Relaxed surfaces of TaNb2Ni9 (I4/mmm)

Miller indices refer to the conventional cell with roughly a = 3.6 Å, c = 22.2 Å. A slab's termination, or an adsorbate's site, needn't be the most stable one. Unless it was free, the lattice is the bulk crystal's, which may come from another functional.

A (116) slab with N added as an adsorbate (1 N, 20 Nb, 90 Ni and 10 Ta atoms), relaxed in r2SCAN with the first 72 atoms held:
121
Lattice="10.1917 0 0 0 13.498 0 0 0 23.3065" pbc="T T F"
Ni 2.548 0.018 6.197
Ni 7.644 0.018 6.197
Nb 0 4.501 6.249
Ni 2.548 4.52 6.204
Nb 5.096 4.501 6.249
Ni 7.644 4.52 6.204
Nb 0 9.012 6.25
Ni 2.548 9.026 6.207
Nb 5.096 9.012 6.25
Ni 7.644 9.026 6.207
Ta 0 0.009 6.289
Ta 5.096 0.009 6.289
Ni 1.325 2.261 6.265
Ni 3.771 2.261 6.265
Ni 6.42 2.261 6.265
Ni 8.867 2.261 6.265
Ni 1.325 6.77 6.266
Ni 3.77 6.77 6.266
Ni 6.421 6.77 6.266
Ni 8.866 6.77 6.266
Ni 1.325 11.281 6.264
Ni 3.771 11.281 6.264
Ni 6.42 11.281 6.264
Ni 8.867 11.281 6.264
Ni 1.268 0.792 8.327
Ni 3.828 0.792 8.327
Ni 6.364 0.792 8.327
Ni 8.923 0.792 8.327
Ni 0 3.059 8.278
Nb 2.548 3.08 8.273
Ni 5.096 3.059 8.278
Nb 7.644 3.08 8.273
Ni 1.264 5.296 8.316
Ni 3.832 5.296 8.316
Ni 6.36 5.296 8.316
Ni 8.928 5.296 8.316
Ni 0 7.564 8.274
Nb 2.548 7.579 8.272
Ni 5.096 7.564 8.274
Nb 7.644 7.579 8.272
Ni 1.265 9.801 8.321
Ni 3.831 9.801 8.321
Ni 6.361 9.801 8.321
Ni 8.926 9.801 8.321
Ni 0 12.054 8.286
Ta 2.548 12.074 8.277
Ni 5.096 12.054 8.286
Ta 7.644 12.074 8.277
Nb 0 1.613 10.409
Ni 2.548 1.615 10.407
Nb 5.096 1.613 10.409
Ni 7.644 1.615 10.407
Ni 1.279 3.863 10.403
Ni 3.817 3.863 10.403
Ni 6.375 3.863 10.403
Ni 8.913 3.863 10.403
Nb 0 6.113 10.397
Ni 2.548 6.112 10.399
Nb 5.096 6.113 10.397
Ni 7.644 6.112 10.399
Ni 1.279 8.367 10.403
Ni 3.817 8.367 10.403
Ni 6.375 8.367 10.403
Ni 8.913 8.367 10.403
Ta 0 10.612 10.403
Ni 2.548 10.612 10.403
Ta 5.096 10.612 10.403
Ni 7.644 10.612 10.403
Ni 1.279 12.857 10.404
Ni 3.817 12.857 10.404
Ni 6.375 12.857 10.404
Ni 8.913 12.857 10.404
Nb 2.549 0.145 12.528
Nb 7.641 0.144 12.524
Ni 5.095 0.162 12.53
Ni 10.19 0.17 12.534
Ni 1.267 2.426 12.481
Ni 3.836 2.428 12.479
Ni 6.361 2.429 12.484
Ni 8.927 2.428 12.485
Nb 2.556 4.647 12.545
Nb 7.648 4.644 12.535
Ni 5.099 4.67 12.524
Ni 1.25 6.914 12.497
Ni 3.826 6.934 12.503
Ni 6.364 6.93 12.481
Ni 8.933 6.919 12.487
Ta 7.652 9.15 12.528
Ni 0.008 9.18 12.516
Ta 2.547 9.15 12.515
Ni 5.098 9.167 12.513
Ni 1.263 11.43 12.478
Ni 3.831 11.423 12.479
Ni 6.357 11.423 12.487
Ni 8.925 11.432 12.484
Ni 0.014 4.664 12.554
Ni 1.324 0.944 14.541
Ni 6.415 0.95 14.536
Ni 8.856 0.946 14.541
Ni 3.768 0.95 14.535
Ni 8.85 5.442 14.525
Ni 6.41 5.452 14.543
Ta 5.12 7.719 14.523
Ni 1.308 10.016 14.514
Ni 3.775 9.957 14.511
Ni 6.405 9.956 14.532
Ni 8.834 9.987 14.55
Ni 2.552 3.164 14.573
Nb 5.104 3.2 14.553
Ni 7.634 3.182 14.595
Nb 10.179 3.173 14.553
Ni 3.832 5.409 14.555
Ni 7.606 7.714 14.621
Ta 10.106 7.764 14.612
Ni 2.554 12.198 14.597
Nb 5.092 12.22 14.563
Ni 7.628 12.212 14.599
Nb 10.185 12.224 14.56
Ni 1.309 5.367 14.655
Ni 2.657 7.735 14.713
N 1.318 6.912 15.592

A (118) slab (16 Nb, 72 Ni and 8 Ta atoms), relaxed in r2SCAN:
96
Lattice="5.0958 0 0 0 30.1755 0 0 0 22.415" pbc="T T F"
Ni 1.267 5.103 7.564
Ni 3.828 5.103 7.564
Ni 0 7.263 7.772
Nb 2.548 7.242 7.876
Nb 0 22.38 7.877
Ni 2.548 22.568 7.869
Ni 1.221 9.468 8.131
Ni 3.875 9.468 8.131
Ni 1.294 24.62 8.155
Ni 3.801 24.62 8.155
Ni 0 11.686 8.376
Ta 2.548 11.656 8.482
Ni 2.548 26.819 8.458
Ta 0 26.795 8.566
Ni 1.223 13.885 8.773
Ni 3.873 13.885 8.773
Ni 1.32 28.984 8.821
Ni 3.776 28.984 8.821
Ni 2.548 1.028 9.033
Ni 0 16.112 9.014
Nb 0 1.007 9.083
Nb 2.548 16.081 9.052
Ni 1.317 3.241 9.337
Ni 3.779 3.241 9.337
Ni 1.216 18.333 9.36
Ni 3.88 18.333 9.36
Nb 2.548 20.562 9.389
Ni 0 20.562 9.514
Nb 0 5.491 9.582
Ni 2.548 5.46 9.631
Ni 1.277 7.705 9.998
Ni 3.818 7.705 9.998
Ni 1.266 22.78 9.97
Ni 3.83 22.78 9.97
Ni 2.548 9.921 10.244
Ta 0 9.963 10.223
Ta 2.548 25.073 10.236
Ni 0 25.012 10.282
Ni 1.285 12.141 10.591
Ni 3.811 12.141 10.591
Ni 1.247 27.249 10.712
Ni 3.849 27.249 10.712
Nb 0 14.411 10.878
Ni 2.548 14.395 10.89
Nb 2.548 29.51 10.9
Ni 0 29.468 10.959
Ni 1.249 1.531 11.215
Ni 3.847 1.531 11.215
Ni 1.299 16.597 11.2
Ni 3.797 16.597 11.2
Ni 0 3.732 11.525
Nb 2.548 3.717 11.537
Nb 0 18.794 11.515
Ni 2.548 18.835 11.456
Ni 1.301 21.054 11.703
Ni 3.795 21.054 11.703
Ni 1.263 5.987 11.824
Ni 3.833 5.987 11.824
Ni 2.548 23.291 12.133
Ni 0 8.207 12.171
Ta 2.548 8.164 12.192
Ta 0 23.231 12.179
Ni 1.27 10.423 12.417
Ni 3.825 10.423 12.417
Ni 1.282 25.523 12.445
Ni 3.813 25.523 12.445
Nb 2.548 12.637 12.833
Ni 0 12.668 12.784
Ni 2.548 27.741 12.901
Nb 0 27.741 13.026
Ni 1.231 14.887 13.078
Ni 3.865 14.887 13.078
Ni 1.332 29.97 13.055
Ni 3.763 29.97 13.055
Nb 2.548 17.121 13.332
Nb 0 2.047 13.363
Ni 2.548 2.015 13.401
Ni 0 17.1 13.382
Ni 1.325 4.243 13.642
Ni 3.771 4.243 13.642
Ni 1.228 19.319 13.594
Ni 3.868 19.319 13.594
Ta 2.548 21.508 13.849
Ta 0 6.472 13.933
Ni 2.548 6.442 14.039
Ni 0 21.484 13.957
Ni 1.327 8.659 14.284
Ni 3.769 8.659 14.284
Ni 1.254 23.683 14.26
Ni 3.842 23.683 14.26
Nb 0 10.886 14.539
Ni 0 25.735 14.546
Nb 2.548 25.924 14.538
Ni 2.548 10.865 14.643
Ni 1.281 13.024 14.851
Ni 3.815 13.024 14.851

A (118) slab with H added as an adsorbate (1 H, 16 Nb, 72 Ni and 8 Ta atoms), relaxed in r2SCAN with the first 54 atoms held:
97
Lattice="5.0958 0 0 0 30.1755 0 0 0 22.415" pbc="T T F"
Ni 1.267 5.103 6.314
Ni 3.828 5.103 6.314
Ni 0 7.263 6.522
Nb 2.548 7.242 6.626
Nb 0 22.38 6.627
Ni 2.548 22.568 6.619
Ni 1.221 9.468 6.881
Ni 3.875 9.468 6.881
Ni 1.294 24.62 6.905
Ni 3.801 24.62 6.905
Ni 0 11.686 7.126
Ta 2.548 11.656 7.232
Ni 2.548 26.819 7.208
Ta 0 26.795 7.316
Ni 1.223 13.885 7.523
Ni 3.873 13.885 7.523
Ni 1.32 28.984 7.571
Ni 3.776 28.984 7.571
Nb 0 1.007 7.833
Ni 2.548 1.028 7.783
Ni 0 16.112 7.764
Nb 2.548 16.081 7.802
Ni 1.317 3.241 8.087
Ni 3.779 3.241 8.087
Ni 1.216 18.333 8.11
Ni 3.88 18.333 8.11
Nb 2.548 20.562 8.139
Nb 0 5.491 8.332
Ni 0 20.562 8.264
Ni 2.548 5.46 8.381
Ni 1.277 7.705 8.748
Ni 3.818 7.705 8.748
Ni 1.266 22.78 8.72
Ni 3.83 22.78 8.72
Ni 2.548 9.921 8.994
Ta 0 9.963 8.973
Ni 0 25.012 9.032
Ta 2.548 25.073 8.986
Ni 1.285 12.141 9.341
Ni 3.811 12.141 9.341
Ni 1.247 27.249 9.462
Ni 3.849 27.249 9.462
Nb 0 14.411 9.628
Ni 2.548 14.395 9.64
Nb 2.548 29.51 9.65
Ni 0 29.468 9.709
Ni 1.299 16.597 9.95
Ni 3.797 16.597 9.95
Ni 1.249 1.531 9.965
Ni 3.847 1.531 9.965
Ni 2.548 18.835 10.206
Ni 0 3.732 10.275
Nb 2.548 3.717 10.287
Nb 0 18.794 10.265
Ni 1.304 21.054 10.453
Ni 3.8 21.055 10.452
Ni 1.263 5.986 10.574
Ni 3.833 5.986 10.574
Ni 0 8.208 10.922
Ta 2.548 8.163 10.942
Ta 0.008 23.231 10.934
Ni 2.555 23.287 10.882
Ni 1.271 10.423 11.167
Ni 3.825 10.423 11.167
Ni 1.276 25.526 11.201
Ni 3.817 25.515 11.191
Ni 0 12.668 11.535
Nb 2.548 12.638 11.583
Ni 2.526 27.741 11.632
Ni 1.231 14.885 11.83
Ni 3.866 14.885 11.83
Nb 5.078 27.747 11.789
Ni 1.318 29.964 11.806
Ni 3.756 29.966 11.807
Nb 5.093 2.046 12.111
Ni 0.001 17.098 12.134
Nb 2.549 17.12 12.079
Ni 2.544 2.011 12.155
Ni 1.231 19.318 12.346
Ni 3.873 19.318 12.346
Ni 1.323 4.24 12.393
Ni 3.77 4.24 12.393
Ta 2.555 21.503 12.595
Ta 5.095 6.472 12.682
Ni 0.008 21.483 12.708
Ni 2.547 6.438 12.792
Ni 1.327 8.657 13.036
Ni 3.768 8.657 13.036
Ni 1.262 23.707 13.008
Ni 3.852 23.689 13.013
Nb 0 10.881 13.286
Ni 0.03 25.749 13.343
Nb 2.585 25.92 13.273
Ni 2.548 10.863 13.394
Ni 1.279 13.021 13.601
Ni 3.816 13.021 13.601
H 4.438 27.049 13.859

A (118) slab with H added as an adsorbate (1 H, 16 Nb, 72 Ni and 8 Ta atoms), relaxed in r2SCAN with the first 54 atoms held:
97
Lattice="5.0958 0 0 0 30.1755 0 0 0 22.415" pbc="T T F"
Ni 1.267 5.103 6.314
Ni 3.828 5.103 6.314
Ni 0 7.263 6.522
Nb 2.548 7.242 6.626
Nb 0 22.38 6.627
Ni 2.548 22.568 6.619
Ni 1.221 9.468 6.881
Ni 3.875 9.468 6.881
Ni 1.294 24.62 6.905
Ni 3.801 24.62 6.905
Ni 0 11.686 7.126
Ta 2.548 11.656 7.232
Ni 2.548 26.819 7.208
Ta 0 26.795 7.316
Ni 1.223 13.885 7.523
Ni 3.873 13.885 7.523
Ni 1.32 28.984 7.571
Ni 3.776 28.984 7.571
Nb 0 1.007 7.833
Ni 2.548 1.028 7.783
Ni 0 16.112 7.764
Nb 2.548 16.081 7.802
Ni 1.317 3.241 8.087
Ni 3.779 3.241 8.087
Ni 1.216 18.333 8.11
Ni 3.88 18.333 8.11
Nb 2.548 20.562 8.139
Nb 0 5.491 8.332
Ni 0 20.562 8.264
Ni 2.548 5.46 8.381
Ni 1.277 7.705 8.748
Ni 3.818 7.705 8.748
Ni 1.266 22.78 8.72
Ni 3.83 22.78 8.72
Ni 2.548 9.921 8.994
Ta 0 9.963 8.973
Ni 0 25.012 9.032
Ta 2.548 25.073 8.986
Ni 1.285 12.141 9.341
Ni 3.811 12.141 9.341
Ni 1.247 27.249 9.462
Ni 3.849 27.249 9.462
Nb 0 14.411 9.628
Ni 2.548 14.395 9.64
Nb 2.548 29.51 9.65
Ni 0 29.468 9.709
Ni 1.299 16.597 9.95
Ni 3.797 16.597 9.95
Ni 1.249 1.531 9.965
Ni 3.847 1.531 9.965
Ni 2.548 18.835 10.206
Ni 0 3.732 10.275
Nb 2.548 3.717 10.287
Nb 0 18.794 10.265
Ni 1.301 21.055 10.452
Ni 3.795 21.055 10.452
Ni 1.263 5.991 10.572
Ni 3.833 5.991 10.572
Ta 2.548 8.164 10.944
Ta 0 23.227 10.933
Ni 2.548 23.294 10.885
Ni 0 8.217 10.959
Ni 1.27 10.43 11.168
Ni 3.826 10.43 11.168
Ni 1.282 25.523 11.196
Ni 3.814 25.523 11.196
Ni 0 12.674 11.533
Nb 2.548 12.646 11.575
Ni 2.548 27.74 11.653
Ni 1.231 14.887 11.83
Ni 3.865 14.887 11.83
Nb 0 27.738 11.776
Ni 1.334 29.965 11.807
Ni 3.762 29.965 11.807
Nb 0 2.036 12.11
Ni 0 17.1 12.135
Nb 2.548 17.124 12.08
Ni 2.548 2.008 12.153
Ni 1.228 19.319 12.344
Ni 3.868 19.319 12.344
Ni 1.324 4.231 12.391
Ni 3.772 4.231 12.391
Ta 2.548 21.51 12.597
Ta 0 6.441 12.68
Ni 0 21.48 12.711
Ni 2.548 6.41 12.763
Ni 1.253 23.682 13.013
Ni 3.843 23.682 13.013
Ni 1.315 8.647 13.069
Ni 3.781 8.647 13.069
Nb 0 10.904 13.28
Ni 0 25.732 13.298
Nb 2.548 25.925 13.287
Ni 2.548 10.86 13.438
Ni 1.283 13.02 13.599
Ni 3.813 13.02 13.599
H 2.548 9.252 14.055

A (118) slab with N added as an adsorbate (1 N, 16 Nb, 72 Ni and 8 Ta atoms), relaxed in r2SCAN with the first 54 atoms held:
97
Lattice="5.0958 0 0 0 30.1755 0 0 0 22.415" pbc="T T F"
Ni 1.267 5.103 6.314
Ni 3.828 5.103 6.314
Ni 0 7.263 6.522
Nb 2.548 7.242 6.626
Nb 0 22.38 6.627
Ni 2.548 22.568 6.619
Ni 1.221 9.468 6.881
Ni 3.875 9.468 6.881
Ni 1.294 24.62 6.905
Ni 3.801 24.62 6.905
Ni 0 11.686 7.126
Ta 2.548 11.656 7.232
Ni 2.548 26.819 7.208
Ta 0 26.795 7.316
Ni 1.223 13.885 7.523
Ni 3.873 13.885 7.523
Ni 1.32 28.984 7.571
Ni 3.776 28.984 7.571
Nb 0 1.007 7.833
Ni 2.548 1.028 7.783
Ni 0 16.112 7.764
Nb 2.548 16.081 7.802
Ni 1.317 3.241 8.087
Ni 3.779 3.241 8.087
Ni 1.216 18.333 8.11
Ni 3.88 18.333 8.11
Nb 2.548 20.562 8.139
Nb 0 5.491 8.332
Ni 0 20.562 8.264
Ni 2.548 5.46 8.381
Ni 1.277 7.705 8.748
Ni 3.818 7.705 8.748
Ni 1.266 22.78 8.72
Ni 3.83 22.78 8.72
Ni 2.548 9.921 8.994
Ta 0 9.963 8.973
Ni 0 25.012 9.032
Ta 2.548 25.073 8.986
Ni 1.285 12.141 9.341
Ni 3.811 12.141 9.341
Ni 1.247 27.249 9.462
Ni 3.849 27.249 9.462
Nb 0 14.411 9.628
Ni 2.548 14.395 9.64
Nb 2.548 29.51 9.65
Ni 0 29.468 9.709
Ni 1.299 16.597 9.95
Ni 3.797 16.597 9.95
Ni 1.249 1.531 9.965
Ni 3.847 1.531 9.965
Ni 2.548 18.835 10.206
Ni 0 3.732 10.275
Nb 2.548 3.717 10.287
Nb 0 18.794 10.265
Ni 1.316 21.049 10.447
Ni 3.814 21.051 10.445
Ni 1.262 5.988 10.574
Ni 3.833 5.988 10.574
Ni 0 8.209 10.922
Ta 2.548 8.163 10.942
Ta 0.03 23.238 10.945
Ni 2.57 23.296 10.902
Ni 1.271 10.422 11.167
Ni 3.825 10.422 11.167
Ni 1.276 25.528 11.191
Ni 3.828 25.506 11.179
Ni 0 12.664 11.534
Nb 2.548 12.634 11.583
Ni 2.455 27.767 11.584
Ni 1.231 14.877 11.83
Ni 3.867 14.877 11.83
Ni 1.299 29.986 11.801
Ni 3.739 30.003 11.792
Nb 5.014 27.763 11.993
Nb 5.089 2.052 12.111
Ni 0.004 17.085 12.134
Nb 2.551 17.102 12.079
Ni 2.537 2.028 12.161
Ni 1.238 19.287 12.346
Ni 1.322 4.249 12.392
Ni 3.767 4.247 12.393
Ni 3.882 19.287 12.35
Ta 2.578 21.463 12.584
Ta 5.095 6.474 12.683
Ni 0.025 21.436 12.696
Ni 2.547 6.443 12.793
Ni 1.327 8.658 13.035
Ni 3.768 8.658 13.035
Ni 1.296 23.572 13.027
Ni 3.882 23.632 13.024
Nb 0 10.881 13.288
Nb 2.717 25.97 13.323
Ni 2.548 10.861 13.395
Ni 0.204 25.593 13.382
Ni 1.28 13.019 13.601
Ni 3.816 13.019 13.601
N 4.257 27.127 13.689

A (118) slab with N added as an adsorbate (1 N, 16 Nb, 72 Ni and 8 Ta atoms), relaxed in r2SCAN with the first 54 atoms held:
97
Lattice="5.0958 0 0 0 30.1755 0 0 0 22.415" pbc="T T F"
Ni 1.267 5.103 6.314
Ni 3.828 5.103 6.314
Ni 0 7.263 6.522
Nb 2.548 7.242 6.626
Nb 0 22.38 6.627
Ni 2.548 22.568 6.619
Ni 1.221 9.468 6.881
Ni 3.875 9.468 6.881
Ni 1.294 24.62 6.905
Ni 3.801 24.62 6.905
Ni 0 11.686 7.126
Ta 2.548 11.656 7.232
Ni 2.548 26.819 7.208
Ta 0 26.795 7.316
Ni 1.223 13.885 7.523
Ni 3.873 13.885 7.523
Ni 1.32 28.984 7.571
Ni 3.776 28.984 7.571
Nb 0 1.007 7.833
Ni 2.548 1.028 7.783
Ni 0 16.112 7.764
Nb 2.548 16.081 7.802
Ni 1.317 3.241 8.087
Ni 3.779 3.241 8.087
Ni 1.216 18.333 8.11
Ni 3.88 18.333 8.11
Nb 2.548 20.562 8.139
Nb 0 5.491 8.332
Ni 0 20.562 8.264
Ni 2.548 5.46 8.381
Ni 1.277 7.705 8.748
Ni 3.818 7.705 8.748
Ni 1.266 22.78 8.72
Ni 3.83 22.78 8.72
Ni 2.548 9.921 8.994
Ta 0 9.963 8.973
Ni 0 25.012 9.032
Ta 2.548 25.073 8.986
Ni 1.285 12.141 9.341
Ni 3.811 12.141 9.341
Ni 1.247 27.249 9.462
Ni 3.849 27.249 9.462
Nb 0 14.411 9.628
Ni 2.548 14.395 9.64
Nb 2.548 29.51 9.65
Ni 0 29.468 9.709
Ni 1.299 16.597 9.95
Ni 3.797 16.597 9.95
Ni 1.249 1.531 9.965
Ni 3.847 1.531 9.965
Ni 2.548 18.835 10.206
Ni 0 3.732 10.275
Nb 2.548 3.717 10.287
Nb 0 18.794 10.265
Ni 1.306 21.048 10.447
Ni 3.802 21.048 10.447
Ni 1.262 5.989 10.574
Ni 3.833 5.989 10.574
Ni 0 8.21 10.921
Ta 2.548 8.164 10.942
Ta 0.007 23.227 10.933
Ni 2.569 23.285 10.918
Ni 1.27 10.423 11.167
Ni 3.826 10.423 11.167
Ni 1.292 25.463 11.151
Ni 3.832 25.53 11.197
Ni 0 12.664 11.534
Nb 2.548 12.633 11.582
Ni 2.536 27.751 11.673
Ni 1.231 14.876 11.83
Ni 3.867 14.875 11.83
Nb 0.003 27.785 11.83
Ni 1.326 30.035 11.786
Ni 3.775 29.996 11.795
Nb 5.091 2.066 12.116
Ni 0.003 17.08 12.134
Nb 2.551 17.096 12.078
Ni 2.551 2.04 12.164
Ni 1.232 19.279 12.346
Ni 3.874 19.279 12.349
Ni 1.323 4.255 12.393
Ni 3.768 4.257 12.393
Ta 2.564 21.456 12.592
Ta 5.095 6.479 12.684
Ni 0.018 21.421 12.693
Ni 2.547 6.448 12.795
Ni 1.327 8.662 13.035
Ni 3.768 8.662 13.035
Ni 1.266 23.596 13.04
Ni 3.911 23.572 13.038
Nb 0 10.884 13.289
Ni 5.055 25.655 13.302
Nb 2.511 25.799 13.33
Ni 2.548 10.863 13.396
N 1.165 27.227 13.357
Ni 1.28 13.021 13.601
Ni 3.816 13.021 13.601
